Relaxed structures: P63/mmc WSe2(0001) on Pm-3m RbGeI3(110)

10 cells of WSe2(0001) on 2 of RbGeI3(110), with [1-100] along [001]; the film is strained by +1.9% and −0.1% in the plane and −0.1% along its normal. The learned potential PET-MAD placed the film on the substrate, for up to three pairs of terminations. DFT then relaxed up to 6 Å on each side of the interface, with the rest of the substrate held and the rest of the film rigid, and the same atoms of each slab alone.

The interface (12 Ge, 36 I, 12 Rb, 80 Se and 40 W atoms), relaxed in r2SCAN+rVV10:
180
Lattice="5.8259 0 0 0 16.4782 0 0 0 64" pbc="T T F"
I 2.936 2.89 6.984
I 2.936 11.13 6.984
I 5.797 0.082 8.436
Ge 2.961 0.575 8.396
I 5.797 8.321 8.436
Ge 2.961 8.814 8.396
Rb 0.007 4.063 9.069
Rb 0.007 12.302 9.069
I 2.908 5.958 10.545
I 2.908 14.197 10.545
I 2.92 1.713 10.925
I 2.92 9.952 10.925
Rb 0 0 12.772
I 0 4.12 12.772
Ge 2.913 4.12 12.772
Rb 0 8.239 12.772
I 0 12.359 12.772
Ge 2.913 12.359 12.772
I 2.913 2.06 14.832
I 2.913 6.179 14.832
I 2.913 10.299 14.832
I 2.913 14.418 14.832
I 0 0 16.892
Ge 2.913 0 16.892
Rb 0 4.12 16.892
I 0 8.239 16.892
Ge 2.913 8.239 16.892
Rb 0 12.359 16.892
I 2.913 2.06 18.951
I 2.913 6.179 18.951
I 2.913 10.299 18.951
I 2.913 14.418 18.951
Rb 0 0 21.011
I 0 4.12 21.011
Ge 2.913 4.12 21.011
Rb 0 8.239 21.011
I 0 12.359 21.011
Ge 2.913 12.359 21.011
I 2.913 2.06 23.071
I 2.913 6.179 23.071
I 2.913 10.299 23.071
I 2.913 14.418 23.071
I 0 0 25.131
Ge 2.913 0 25.131
Rb 0 4.12 25.131
I 0 8.239 25.131
Ge 2.913 8.239 25.131
Rb 0 12.359 25.131
I 2.912 5.793 26.962
I 2.916 14.03 26.957
I 2.978 1.878 27.315
I 2.857 10.113 27.32
Rb 0.121 0.142 28.835
Rb 5.721 8.381 28.846
Ge 2.808 4.731 29.52
Ge 3.026 12.989 29.522
I 0.058 4.226 29.649
I 5.778 12.484 29.641
I 2.767 7.157 30.694
I 3.077 15.421 30.679
Se 4.416 0.252 33.938
Se 1.499 1.893 33.927
Se 4.413 3.544 33.923
Se 1.503 5.189 33.929
Se 4.435 6.837 33.944
Se 1.498 8.494 33.94
Se 4.413 10.134 33.926
Se 1.496 11.785 33.928
Se 4.409 13.429 33.928
Se 1.482 15.075 33.946
W 0.519 0.25 35.594
W 3.434 1.898 35.585
W 0.523 3.543 35.582
W 3.439 5.19 35.583
W 0.533 6.838 35.593
W 3.439 8.487 35.585
W 0.52 10.138 35.589
W 3.432 11.783 35.583
W 0.515 13.427 35.592
W 3.429 15.078 35.583
Se 4.407 0.248 37.242
Se 1.501 1.899 37.242
Se 4.415 3.544 37.238
Se 1.506 5.186 37.242
Se 4.418 6.838 37.242
Se 1.505 8.49 37.244
Se 4.411 10.135 37.24
Se 1.5 11.783 37.243
Se 4.405 13.43 37.241
Se 1.496 15.076 37.245
Se 0.524 0.252 40.462
Se 3.437 1.9 40.462
Se 0.524 3.548 40.462
Se 3.437 5.196 40.462
Se 0.524 6.844 40.462
Se 3.437 8.491 40.462
Se 0.524 10.139 40.462
Se 3.437 11.787 40.462
Se 0.524 13.435 40.462
Se 3.437 15.083 40.462
W 4.414 0.253 42.118
W 1.501 1.901 42.118
W 4.414 3.549 42.118
W 1.501 5.197 42.118
W 4.414 6.844 42.118
W 1.501 8.492 42.118
W 4.414 10.14 42.118
W 1.501 11.788 42.118
W 4.414 13.436 42.118
W 1.501 15.084 42.118
Se 0.524 0.253 43.775
Se 3.437 1.901 43.775
Se 0.524 3.549 43.775
Se 3.437 5.197 43.775
Se 0.524 6.845 43.775
Se 3.437 8.492 43.775
Se 0.524 10.14 43.775
Se 3.437 11.788 43.775
Se 0.524 13.436 43.775
Se 3.437 15.084 43.775
Se 4.415 0.253 46.998
Se 1.502 1.901 46.998
Se 4.415 3.549 46.998
Se 1.502 5.197 46.998
Se 4.415 6.845 46.998
Se 1.502 8.492 46.998
Se 4.415 10.14 46.998
Se 1.502 11.788 46.998
Se 4.415 13.436 46.998
Se 1.502 15.084 46.998
W 0.524 0.253 48.654
W 3.437 1.901 48.654
W 0.524 3.548 48.654
W 3.437 5.196 48.654
W 0.524 6.844 48.654
W 3.437 8.492 48.654
W 0.524 10.14 48.654
W 3.437 11.787 48.654
W 0.524 13.435 48.654
W 3.437 15.083 48.654
Se 4.415 0.253 50.311
Se 1.502 1.9 50.311
Se 4.415 3.548 50.311
Se 1.502 5.196 50.311
Se 4.415 6.844 50.311
Se 1.502 8.492 50.311
Se 4.415 10.139 50.311
Se 1.502 11.787 50.311
Se 4.415 13.435 50.311
Se 1.502 15.083 50.311
Se 0.514 0.25 53.635
Se 3.427 1.898 53.635
Se 0.514 3.545 53.635
Se 3.427 5.193 53.635
Se 0.514 6.841 53.635
Se 3.427 8.489 53.635
Se 0.514 10.137 53.635
Se 3.427 11.784 53.635
Se 0.514 13.432 53.635
Se 3.427 15.08 53.635
W 4.404 0.251 55.284
W 1.491 1.899 55.284
W 4.404 3.547 55.284
W 1.491 5.194 55.284
W 4.404 6.842 55.284
W 1.491 8.49 55.284
W 4.404 10.138 55.284
W 1.491 11.786 55.284
W 4.404 13.434 55.284
W 1.491 15.081 55.284
Se 0.516 0.251 56.938
Se 3.429 1.899 56.938
Se 0.516 3.547 56.938
Se 3.429 5.195 56.938
Se 0.516 6.842 56.938
Se 3.429 8.49 56.938
Se 0.516 10.138 56.938
Se 3.429 11.786 56.938
Se 0.516 13.434 56.938
Se 3.429 15.082 56.938

The strained slab of P63/mmc WSe2(0001) alone (80 Se and 40 W atoms), relaxed in r2SCAN+rVV10:
120
Lattice="5.8259 0 0 0 16.4782 0 0 0 38.4" pbc="T T F"
Se 4.408 0.209 7.671
Se 1.495 1.857 7.67
Se 4.408 3.505 7.67
Se 1.495 5.152 7.671
Se 4.408 6.8 7.671
Se 1.495 8.448 7.671
Se 4.408 10.096 7.671
Se 1.495 11.744 7.67
Se 4.408 13.391 7.67
Se 1.495 15.039 7.67
W 0.517 0.209 9.325
W 3.43 1.857 9.325
W 0.517 3.505 9.325
W 3.43 5.152 9.325
W 0.517 6.8 9.325
W 3.43 8.448 9.325
W 0.517 10.096 9.325
W 3.43 11.744 9.325
W 0.517 13.392 9.325
W 3.43 15.039 9.325
Se 4.408 0.209 10.981
Se 1.495 1.857 10.981
Se 4.408 3.504 10.981
Se 1.495 5.152 10.981
Se 4.408 6.8 10.981
Se 1.495 8.448 10.981
Se 4.408 10.096 10.981
Se 1.495 11.744 10.981
Se 4.408 13.391 10.981
Se 1.495 15.039 10.981
Se 0.476 0.201 14.274
Se 3.389 1.849 14.274
Se 0.476 3.497 14.274
Se 3.389 5.145 14.274
Se 0.476 6.793 14.274
Se 3.389 8.44 14.274
Se 0.476 10.088 14.274
Se 3.389 11.736 14.274
Se 0.476 13.384 14.274
Se 3.389 15.032 14.274
W 4.366 0.202 15.93
W 1.453 1.85 15.93
W 4.366 3.498 15.93
W 1.453 5.146 15.93
W 4.366 6.793 15.93
W 1.453 8.441 15.93
W 4.366 10.089 15.93
W 1.453 11.737 15.93
W 4.366 13.385 15.93
W 1.453 15.033 15.93
Se 0.476 0.202 17.587
Se 3.389 1.85 17.587
Se 0.476 3.498 17.587
Se 3.389 5.146 17.587
Se 0.476 6.794 17.587
Se 3.389 8.441 17.587
Se 0.476 10.089 17.587
Se 3.389 11.737 17.587
Se 0.476 13.385 17.587
Se 3.389 15.033 17.587
Se 4.367 0.202 20.81
Se 1.454 1.85 20.81
Se 4.367 3.498 20.81
Se 1.454 5.146 20.81
Se 4.367 6.794 20.81
Se 1.454 8.441 20.81
Se 4.367 10.089 20.81
Se 1.454 11.737 20.81
Se 4.367 13.385 20.81
Se 1.454 15.033 20.81
W 0.476 0.202 22.466
W 3.389 1.849 22.466
W 0.476 3.497 22.466
W 3.389 5.145 22.466
W 0.476 6.793 22.466
W 3.389 8.441 22.466
W 0.476 10.089 22.466
W 3.389 11.736 22.466
W 0.476 13.384 22.466
W 3.389 15.032 22.466
Se 4.367 0.202 24.123
Se 1.454 1.849 24.123
Se 4.367 3.497 24.123
Se 1.454 5.145 24.123
Se 4.367 6.793 24.123
Se 1.454 8.441 24.123
Se 4.367 10.088 24.123
Se 1.454 11.736 24.123
Se 4.367 13.384 24.123
Se 1.454 15.032 24.123
Se 0.466 0.199 27.447
Se 3.379 1.847 27.447
Se 0.466 3.494 27.447
Se 3.379 5.142 27.447
Se 0.466 6.79 27.447
Se 3.379 8.438 27.447
Se 0.466 10.086 27.447
Se 3.379 11.733 27.447
Se 0.466 13.381 27.447
Se 3.379 15.029 27.447
W 4.356 0.2 29.096
W 1.443 1.848 29.096
W 4.356 3.496 29.096
W 1.443 5.143 29.096
W 4.356 6.791 29.096
W 1.443 8.439 29.096
W 4.356 10.087 29.096
W 1.443 11.735 29.096
W 4.356 13.383 29.096
W 1.443 15.03 29.096
Se 0.468 0.2 30.75
Se 3.381 1.848 30.75
Se 0.468 3.496 30.75
Se 3.381 5.144 30.75
Se 0.468 6.791 30.75
Se 3.381 8.439 30.75
Se 0.468 10.087 30.75
Se 3.381 11.735 30.75
Se 0.468 13.383 30.75
Se 3.381 15.03 30.75
